Relaxed point defects in Ta2O5 (I4/mmm)

Each is one defect in a periodic cell, named by the atoms that it adds and removes. Nearby atoms may have rearranged, and its site needn't be the most stable one. Unless it was free, the lattice is the bulk crystal's, which may come from another functional.

O in place of one Ta atom (O121Ta47, charge -4, atomic moments summing to 0.9 μB), loosely relaxed in r2SCAN:
168
Lattice="0 0 -11.4231 10.2042 -10.2042 -5.7115 -10.2042 -10.2042 -5.7115" pbc="T T T"
O 0.007 -17.461 -20.942
O 1.4 -18.997 -19.014
Ta -0.012 -17.711 -19.039
O 4.153 -16.181 -19.03
O -1.41 -16.118 -19.047
O 1.377 -16.115 -19.04
Ta -2.771 -14.944 -19.035
Ta 2.694 -14.906 -19.04
O -0.013 -17.44 -17.135
O -3.04 -14.516 -17.135
O 3 -14.471 -17.136
O -5.955 -14.429 -17.135
O 5.984 -14.42 -17.135
Ta 4.754 -12.956 -17.135
Ta -4.52 -12.724 -17.135
O 3.153 -11.676 -17.136
O -5.991 -11.6 -17.136
O -3.17 -11.606 -17.134
O 0.232 -11.606 -17.135
O 5.938 -11.614 -17.135
Ta -7.454 -10.262 -17.137
Ta 2.078 -10.214 -17.135
Ta 7.555 -10.24 -17.135
O 1.401 -18.996 -15.257
Ta -0.079 -12.146 -15.274
Ta -0.156 -8.297 -15.304
Ta -0.012 -17.711 -15.23
O 4.153 -16.181 -15.243
O -1.411 -16.12 -15.223
O 1.377 -16.115 -15.23
Ta -2.771 -14.944 -15.234
Ta 2.694 -14.906 -15.231
O -4.327 -13.322 -15.196
O -1.447 -13.305 -15.244
O 1.35 -13.291 -15.175
O 4.285 -13.25 -15.225
O 1.454 -10.265 -15.216
O -7.264 -10.154 -15.222
O 7.261 -10.226 -15.232
O 1.314 -7.19 -15.153
O 4.291 -7.204 -15.235
O -4.318 -7.123 -15.228
O -1.191 -10.226 -15.065
O -1.429 -7.028 -15.118
O 0.007 -17.46 -13.328
O -3.054 -14.511 -13.319
O 3.039 -14.493 -13.323
O 5.974 -14.425 -13.311
Ta -4.833 -13.049 -13.332
Ta 4.749 -12.965 -13.327
O -5.972 -11.654 -13.343
O -3.169 -11.644 -13.326
O 0.056 -11.595 -13.295
O 3.133 -11.615 -13.275
O 5.939 -11.627 -13.331
Ta -7.51 -10.21 -13.326
Ta -2.069 -10.228 -13.335
Ta 2.02 -10.203 -13.325
Ta 7.513 -10.209 -13.328
O 0.05 -8.852 -13.31
O -5.949 -8.782 -13.326
O -3.153 -8.783 -13.344
O 3.142 -8.81 -13.298
O 5.927 -8.82 -13.328
O 8.761 -8.769 -13.326
Ta 4.763 -7.451 -13.329
Ta -4.792 -7.417 -13.326
O 3.058 -5.958 -13.336
O 6.016 -6.028 -13.347
O -3.091 -5.888 -13.322
O -1.349 -19.051 -11.424
Ta 0.047 -17.754 -11.423
O -1.418 -16.168 -11.423
O 4.192 -16.214 -11.425
O 1.401 -16.124 -11.423
Ta -2.755 -14.974 -11.423
Ta 2.749 -14.954 -11.424
O -4.319 -13.297 -11.423
O -1.411 -13.346 -11.424
O 1.416 -13.346 -11.424
O 4.292 -13.268 -11.424
Ta 0.002 -12.243 -11.424
O -7.23 -10.191 -11.425
O -1.376 -10.241 -11.424
O 1.346 -10.203 -11.424
O 7.249 -10.223 -11.423
Ta 0.015 -8.167 -11.424
O 4.315 -7.163 -11.423
O -4.315 -7.148 -11.425
O -1.43 -7.08 -11.424
O 1.409 -7.076 -11.423
Ta -2.758 -5.455 -11.425
Ta 2.871 -5.376 -11.423
O -1.411 -4.281 -11.425
O 1.436 -4.25 -11.424
Ta 0.047 -2.735 -11.425
O -1.423 -1.476 -11.423
O 1.384 -1.384 -11.425
O 0.056 -11.595 -9.553
O 3.133 -11.616 -9.572
O -3.054 -14.51 -9.527
O 3.04 -14.493 -9.525
O 5.974 -14.424 -9.537
Ta -4.834 -13.048 -9.514
Ta 4.749 -12.965 -9.52
O -5.972 -11.653 -9.506
O -3.17 -11.643 -9.521
O 5.938 -11.626 -9.515
Ta -7.51 -10.209 -9.523
Ta -2.069 -10.228 -9.512
Ta 2.02 -10.203 -9.522
Ta 7.513 -10.209 -9.518
O 0.05 -8.852 -9.537
O -5.949 -8.782 -9.523
O -3.152 -8.782 -9.504
O 3.142 -8.811 -9.55
O 5.928 -8.819 -9.519
O 8.763 -8.77 -9.521
Ta 4.763 -7.451 -9.518
Ta -4.791 -7.417 -9.523
O 3.059 -5.957 -9.511
O 6.015 -6.028 -9.499
O -3.091 -5.888 -9.527
O 0.004 -2.966 -9.515
O -1.19 -10.226 -7.782
O 1.35 -13.29 -7.675
O 1.315 -7.191 -7.694
O -1.428 -7.027 -7.728
O -4.326 -13.321 -7.65
O -1.448 -13.304 -7.601
O 4.285 -13.249 -7.622
Ta -0.079 -12.146 -7.573
O 1.454 -10.265 -7.631
O -7.264 -10.154 -7.628
O 7.261 -10.226 -7.614
O 4.292 -7.203 -7.611
O -4.318 -7.123 -7.622
Ta 2.657 -5.576 -7.621
Ta -2.759 -5.449 -7.627
O 1.342 -4.355 -7.621
O 4.115 -4.277 -7.568
O -1.448 -4.235 -7.614
Ta 0.008 -2.702 -7.616
O -1.405 -1.416 -7.607
O 1.429 -1.438 -7.612
Ta -0.156 -8.297 -7.544
O 3.294 -8.896 -5.712
O -5.85 -8.822 -5.715
O 0.489 -8.791 -5.712
O 6.033 -8.757 -5.711
O -8.702 -8.744 -5.712
O -3.057 -8.746 -5.713
O -1.737 -8.627 -5.713
Ta 4.789 -7.47 -5.712
Ta -4.755 -7.42 -5.714
O 2.967 -6.037 -5.712
O 5.978 -5.981 -5.711
O -3.019 -5.935 -5.713
O 0.013 -2.975 -5.713
O 4.115 -4.277 -3.855
Ta 2.656 -5.576 -3.803
Ta -2.759 -5.449 -3.8
O 1.342 -4.355 -3.806
O -1.447 -4.236 -3.814
Ta 0.008 -2.703 -3.811
O -1.405 -1.417 -3.817
O 1.429 -1.438 -3.814
O 0.004 -2.966 -1.911
